Relaxed structures from a DFT study of N on O's site next to a vacancy of O in Sc2O3 (Ia-3)

They can include metastable forms, forms that only their symmetry keeps from distorting, and reference structures, such as a clean host or a free molecule. Many lattices were held, and may come from another functional. Learned potentials proposed many of the starting structures, and made any amorphous part.

A supercell with the defect (1 N, 94 O and 64 Sc atoms, charge +1), relaxed in r2SCAN:
159
Lattice="9.8337 0 -9.8337 -9.8337 -9.8337 0 -9.8337 0 -9.8337" pbc="T T T"
O -1.404 -1.287 -18.735
O -3.987 -3.529 -18.38
O -6.192 -5.853 -18.273
Sc -11.929 -9.826 -17.214
Sc -2.809 -4.916 -17.21
Sc -9.83 -7.363 -16.867
Sc -4.893 -2.474 -16.824
O -8.538 -8.894 -16.139
O -6.197 -3.977 -16.135
O -3.619 -0.929 -16.146
O -5.848 -8.436 -16.04
O -3.973 -6.305 -16.034
O -0.91 -1.376 -16.04
O -11.211 -8.547 -15.676
O -8.442 -6.198 -15.68
O -3.514 -3.621 -15.693
Sc -7.358 -7.686 -14.786
Sc -2.469 -2.079 -14.778
Sc -9.829 -9.808 -14.744
Sc -2.447 -7.007 -14.74
Sc -4.903 -4.905 -14.74
Sc -7.376 -2.811 -14.742
O -1.406 -3.648 -13.888
O -13.357 -8.55 -13.817
O -3.506 -8.537 -13.81
O -6.289 -6.193 -13.814
O 1.423 -1.284 -13.596
O -8.859 -8.4 -13.481
O -10.772 -6.316 -13.462
O -0.923 -6.302 -13.463
O -5.853 -3.519 -13.454
O -3.982 -1.398 -13.468
O -6.155 -8.853 -13.362
O 1.303 -4.024 -13.411
O -1.297 -0.92 -13.39
O -3.603 -5.831 -13.35
O -8.546 -3.985 -13.346
Sc -0.096 -2.564 -12.801
Sc -4.871 -7.325 -12.641
Sc -7.607 -9.701 -12.364
Sc -2.812 -9.83 -12.292
Sc -11.941 -4.918 -12.298
Sc -7.021 -4.916 -12.288
Sc -2.073 -4.878 -12.259
Sc -2.816 -0.017 -12.294
Sc -9.845 -7.378 -11.953
Sc 0.005 -7.364 -11.94
Sc -4.913 -2.459 -11.931
Sc 4.905 -2.476 -11.948
O -11.121 -8.919 -11.209
O -1.295 -8.884 -11.228
O -8.544 -5.9 -11.231
O 1.306 -5.867 -11.231
O -3.612 -3.971 -11.218
O 3.475 -0.998 -11.176
O -6.21 -0.938 -11.223
O -13.815 -8.44 -11.128
O -3.986 -8.436 -11.121
O -5.854 -6.314 -11.12
O -10.775 -3.53 -11.12
N -0.802 -3.352 -11.111
O -8.9 -1.395 -11.12
O -8.459 -8.644 -10.785
O -11.233 -6.218 -10.781
O -1.381 -6.178 -10.764
O 3.541 -3.662 -10.769
O -6.308 -3.63 -10.769
O -3.534 -1.274 -10.771
O 6.259 -1.287 -10.775
Sc -12.34 -7.71 -9.851
Sc 0.018 -4.852 -9.867
Sc -2.406 -2.769 -9.854
Sc -4.905 -9.802 -9.835
Sc -2.444 -7.709 -9.835
Sc -7.368 -7.032 -9.834
Sc 2.452 -7.025 -9.827
Sc -14.734 -4.946 -9.844
Sc -9.84 -4.926 -9.836
Sc -4.899 -4.9 -9.829
Sc -12.3 -2.808 -9.834
Sc -7.377 -2.107 -9.835
Sc -4.926 -0.004 -9.829
Sc -9.928 -9.698 -9.708
Sc 2.64 -2.202 -9.672
O -6.314 -8.55 -8.902
O -16.147 -8.545 -8.889
O -13.351 -6.205 -8.894
O -3.518 -6.202 -8.894
O -8.444 -3.638 -8.905
O -1.397 -1.225 -8.851
O 1.447 -3.631 -8.844
O -8.893 -6.328 -8.553
O 1.314 -0.953 -8.615
O -10.8 -8.39 -8.526
O -0.941 -8.436 -8.544
O 0.958 -6.313 -8.535
O -3.982 -3.526 -8.533
O -5.86 -1.395 -8.536
O 4.037 -1.389 -8.511
O -13.468 -8.889 -8.437
O -3.631 -8.897 -8.45
O -6.209 -5.862 -8.449
O -11.127 -3.981 -8.447
O -1.271 -3.947 -8.409
O -8.549 -0.939 -8.442
Sc -14.753 -7.372 -7.721
Sc -4.909 -7.364 -7.73
Sc -9.831 -2.459 -7.734
Sc 0.002 -2.457 -7.731
Sc -7.02 -9.818 -7.372
Sc -7.72 -4.911 -7.388
Sc -2.801 -4.9 -7.382
Sc 2.117 -4.934 -7.362
Sc -7.028 0 -7.378
Sc -11.974 -9.822 -7.33
Sc -9.825 -7.361 -7.004
Sc -4.921 -2.47 -7.026
O -8.555 -8.929 -6.34
O -11.116 -5.86 -6.323
O -1.287 -5.856 -6.31
O -6.212 -3.975 -6.302
O -3.638 -0.942 -6.303
O -5.862 -8.448 -6.22
O -3.979 -6.312 -6.21
O -8.887 -3.511 -6.209
O 0.938 -3.512 -6.197
O -0.94 -1.393 -6.199
O -8.427 -6.221 -5.875
O 3.517 -1.287 -5.864
O -11.222 -8.538 -5.844
O -3.527 -3.628 -5.846
O -6.331 -1.275 -5.826
Sc -14.728 -9.826 -4.933
Sc -7.37 -7.739 -4.916
Sc -2.459 -7.023 -4.921
Sc -9.814 -4.95 -4.946
Sc -4.912 -4.925 -4.921
Sc -0.005 -4.909 -4.919
Sc -7.364 -2.813 -4.902
Sc -2.458 -2.116 -4.907
Sc -0.006 -0.007 -4.904
Sc 4.914 0.001 -4.914
O -6.309 -6.22 -3.99
O -1.395 -3.63 -3.977
O 1.39 -1.291 -3.975
O -8.893 -8.438 -3.637
O -5.855 -3.534 -3.626
O -3.995 -1.386 -3.623
O -6.206 -8.903 -3.53
O -3.628 -5.858 -3.526
O -1.295 -0.943 -3.515
Sc -4.916 -7.382 -2.819
Sc 0.002 -2.462 -2.804
Sc -7.026 -4.945 -2.468
Sc 2.105 -0.001 -2.455
O -3.63 -3.972 -1.406
O -5.846 -6.324 -1.294
O -8.443 -8.549 -0.939
Sc -9.833 -9.831 -0.006
